Relaxed point defects in FeNi (P4/mmm)

Each is one defect in a periodic cell, named by the atoms that it adds and removes. Nearby atoms may have rearranged, and its site needn't be the most stable one. Unless it was free, the lattice is the bulk crystal's, which may come from another functional.

One interstitial H atom (Fe20HNi20, net moment 70.5 μB), relaxed in r2SCAN with the lattice free:
41
Lattice="-7.5528 -2.5176 0 -2.5176 7.5528 0 15.1057 -7.5528 -7.0728" pbc="T T T"
Ni 3.783 -6.297 -5.324
Ni 6.297 -6.296 -5.32
Ni 8.818 -6.291 -5.318
Ni 3.782 -3.783 -5.32
Ni 6.301 -3.786 -5.318
Ni 8.822 -3.781 -5.32
Ni 3.777 -1.262 -5.318
Ni 6.301 -1.262 -5.324
Ni 8.825 -1.262 -5.318
Ni 8.819 1.259 -5.32
Fe 0.044 -5.072 -3.546
Fe 2.536 -5.04 -3.546
Fe 5.008 -2.558 -3.546
Fe 0.04 -2.483 -3.546
Fe 2.524 -2.521 -3.546
H 6.301 -1.262 -3.546
Fe 0.008 0.009 -3.546
Fe 2.512 -0.001 -3.546
Fe 5.004 0.031 -3.546
Fe 2.523 2.503 -3.546
Fe 5.042 2.515 -3.546
Ni -3.776 -3.78 -1.775
Ni -3.773 -1.261 -1.772
Ni -1.252 -1.256 -1.775
Ni 1.267 -1.258 -1.772
Ni -3.77 1.249 -1.775
Ni -1.249 1.255 -1.772
Ni 1.265 1.256 -1.769
Ni -3.77 3.773 -1.769
Ni -1.246 3.773 -1.775
Ni 1.264 3.77 -1.772
Fe -7.547 -0.003 -0.005
Fe -5.029 -0.002 -0.005
Fe -2.511 -0.003 -0.01
Fe 0.007 -0.004 -0.005
Fe -7.546 2.515 -0.01
Fe -5.028 2.514 -0.014
Fe -2.51 2.515 -0.014
Fe -7.545 5.032 -0.005
Fe -5.03 5.032 -0.014
Fe -2.511 5.033 -0.014
